Relaxed surfaces of Hf9In4N6 (P-3m1)

Miller indices refer to the conventional cell with roughly a = 3.2 Å, c = 33.2 Å. A slab's termination, or an adsorbate's site, needn't be the most stable one. Unless it was free, the lattice is the bulk crystal's, which may come from another functional.

A (0001) slab with O added as an adsorbate (Hf27In12N18O), relaxed in RPBE with the first 51 atoms held:
58
Lattice="0 5.6196 0 -4.8667 2.8098 0 0 0 45.7269" pbc="T T F"
In 0 0 6.197
In -1.622 2.81 6.197
In -3.244 5.62 6.197
Hf -1.622 0.937 8.732
Hf -3.244 3.746 8.732
Hf 0 3.746 8.732
N -3.244 1.873 10.08
N 0 1.873 10.08
N -1.622 4.683 10.08
Hf 0 0 11.384
Hf -1.622 2.81 11.384
Hf -3.244 5.62 11.384
N -1.622 0.937 12.676
N -3.244 3.746 12.676
N 0 3.746 12.676
Hf -3.244 1.873 13.995
Hf 0 1.873 13.995
Hf -1.622 4.683 13.995
In 0 0 16.495
In -1.622 2.81 16.495
In -3.244 5.62 16.495
Hf -3.244 1.873 18.993
Hf 0 1.873 18.993
Hf -1.622 4.683 18.993
N -1.622 0.937 20.312
N -3.244 3.746 20.312
N 0 3.746 20.312
Hf 0 0 21.613
Hf -1.622 2.81 21.613
Hf -3.244 5.62 21.613
N -3.244 1.873 22.915
N 0 1.873 22.915
N -1.622 4.683 22.915
Hf -1.622 0.937 24.234
Hf -3.244 3.746 24.234
Hf 0 3.746 24.234
In 0 0 26.732
In -1.622 2.81 26.732
In -3.244 5.62 26.732
Hf -1.622 0.937 29.232
Hf -3.244 3.746 29.232
Hf 0 3.746 29.232
N -3.244 1.873 30.551
N 0 1.873 30.551
N -1.622 4.683 30.551
Hf 0 0 31.843
Hf -1.622 2.81 31.843
Hf -3.244 5.62 31.843
N -1.622 0.937 33.147
N -3.244 3.746 33.147
N 0 3.746 33.147
Hf -1.622 4.683 34.416
Hf -3.244 1.873 34.522
Hf 0 1.874 34.522
In -4.818 2.838 36.994
In -1.622 2.755 36.995
In -3.292 5.648 36.995
O -1.621 4.684 38.029

A (0001) slab with O added as an adsorbate (Hf27In12N18O), relaxed in RPBE with the first 51 atoms held:
58
Lattice="0 5.6196 0 -4.8667 2.8098 0 0 0 45.7269" pbc="T T F"
In 0 0 6.197
In -1.622 2.81 6.197
In -3.244 5.62 6.197
Hf -1.622 0.937 8.732
Hf -3.244 3.746 8.732
Hf 0 3.746 8.732
N -3.244 1.873 10.08
N 0 1.873 10.08
N -1.622 4.683 10.08
Hf 0 0 11.384
Hf -1.622 2.81 11.384
Hf -3.244 5.62 11.384
N -1.622 0.937 12.676
N -3.244 3.746 12.676
N 0 3.746 12.676
Hf -3.244 1.873 13.995
Hf 0 1.873 13.995
Hf -1.622 4.683 13.995
In 0 0 16.495
In -1.622 2.81 16.495
In -3.244 5.62 16.495
Hf -3.244 1.873 18.993
Hf 0 1.873 18.993
Hf -1.622 4.683 18.993
N -1.622 0.937 20.312
N -3.244 3.746 20.312
N 0 3.746 20.312
Hf 0 0 21.613
Hf -1.622 2.81 21.613
Hf -3.244 5.62 21.613
N -3.244 1.873 22.915
N 0 1.873 22.915
N -1.622 4.683 22.915
Hf -1.622 0.937 24.234
Hf -3.244 3.746 24.234
Hf 0 3.746 24.234
In 0 0 26.732
In -1.622 2.81 26.732
In -3.244 5.62 26.732
Hf -1.622 0.937 29.232
Hf -3.244 3.746 29.232
Hf 0 3.746 29.232
N -3.244 1.873 30.551
N 0 1.873 30.551
N -1.622 4.683 30.551
Hf 0 0 31.843
Hf -1.622 2.81 31.843
Hf -3.244 5.62 31.843
N -1.622 0.937 33.147
N -3.244 3.746 33.147
N 0 3.746 33.147
Hf -3.244 1.873 34.421
Hf 0 1.873 34.421
Hf -1.622 4.683 34.634
In -1.622 2.491 36.974
In -4.59 2.969 36.974
O -1.622 4.683 36.964
In -3.521 5.779 36.974

A (0001) slab with OH added as an adsorbate (HHf27In12N18O), relaxed in RPBE with the first 51 atoms held:
59
Lattice="0 5.6196 0 -4.8667 2.8098 0 0 0 45.7269" pbc="T T F"
In 0 0 6.197
In -1.622 2.81 6.197
In -3.244 5.62 6.197
Hf -1.622 0.937 8.732
Hf -3.244 3.746 8.732
Hf 0 3.746 8.732
N -3.244 1.873 10.08
N 0 1.873 10.08
N -1.622 4.683 10.08
Hf 0 0 11.384
Hf -1.622 2.81 11.384
Hf -3.244 5.62 11.384
N -1.622 0.937 12.676
N -3.244 3.746 12.676
N 0 3.746 12.676
Hf -3.244 1.873 13.995
Hf 0 1.873 13.995
Hf -1.622 4.683 13.995
In 0 0 16.495
In -1.622 2.81 16.495
In -3.244 5.62 16.495
Hf -3.244 1.873 18.993
Hf 0 1.873 18.993
Hf -1.622 4.683 18.993
N -1.622 0.937 20.312
N -3.244 3.746 20.312
N 0 3.746 20.312
Hf 0 0 21.613
Hf -1.622 2.81 21.613
Hf -3.244 5.62 21.613
N -3.244 1.873 22.915
N 0 1.873 22.915
N -1.622 4.683 22.915
Hf -1.622 0.937 24.234
Hf -3.244 3.746 24.234
Hf 0 3.746 24.234
In 0 0 26.732
In -1.622 2.81 26.732
In -3.244 5.62 26.732
Hf -1.622 0.937 29.232
Hf -3.244 3.746 29.232
Hf 0 3.746 29.232
N -3.244 1.873 30.551
N 0 1.873 30.551
N -1.622 4.683 30.551
Hf 0 0 31.843
Hf -1.622 2.81 31.843
Hf -3.244 5.62 31.843
N -1.622 0.937 33.147
N -3.244 3.746 33.147
N 0 3.746 33.147
Hf 0 1.883 34.468
Hf -1.613 4.678 34.468
Hf -3.254 7.488 34.467
In 0 0.068 36.966
In -1.681 2.777 36.964
In -3.187 5.586 36.966
O -4.864 6.557 38.405
H -4.861 6.559 39.382

A (0001) slab with OH added as an adsorbate (HHf27In12N18O), relaxed in RPBE with the first 51 atoms held:
59
Lattice="0 5.6196 0 -4.8667 2.8098 0 0 0 45.7269" pbc="T T F"
In 0 0 6.197
In -1.622 2.81 6.197
In -3.244 5.62 6.197
Hf -1.622 0.937 8.732
Hf -3.244 3.746 8.732
Hf 0 3.746 8.732
N -3.244 1.873 10.08
N 0 1.873 10.08
N -1.622 4.683 10.08
Hf 0 0 11.384
Hf -1.622 2.81 11.384
Hf -3.244 5.62 11.384
N -1.622 0.937 12.676
N -3.244 3.746 12.676
N 0 3.746 12.676
Hf -3.244 1.873 13.995
Hf 0 1.873 13.995
Hf -1.622 4.683 13.995
In 0 0 16.495
In -1.622 2.81 16.495
In -3.244 5.62 16.495
Hf -3.244 1.873 18.993
Hf 0 1.873 18.993
Hf -1.622 4.683 18.993
N -1.622 0.937 20.312
N -3.244 3.746 20.312
N 0 3.746 20.312
Hf 0 0 21.613
Hf -1.622 2.81 21.613
Hf -3.244 5.62 21.613
N -3.244 1.873 22.915
N 0 1.873 22.915
N -1.622 4.683 22.915
Hf -1.622 0.937 24.234
Hf -3.244 3.746 24.234
Hf 0 3.746 24.234
In 0 0 26.732
In -1.622 2.81 26.732
In -3.244 5.62 26.732
Hf -1.622 0.937 29.232
Hf -3.244 3.746 29.232
Hf 0 3.746 29.232
N -3.244 1.873 30.551
N 0 1.873 30.551
N -1.622 4.683 30.551
Hf 0 0 31.843
Hf -1.622 2.81 31.843
Hf -3.244 5.62 31.843
N -1.622 0.937 33.147
N -3.244 3.746 33.147
N 0 3.746 33.147
Hf -0.004 1.879 34.477
Hf -1.615 4.679 34.453
Hf -3.251 7.493 34.477
In -3.174 5.579 36.919
In -4.853 2.834 36.987
In -1.636 2.786 36.987
O -0.458 4.01 38.564
H -1.012 4.33 39.302
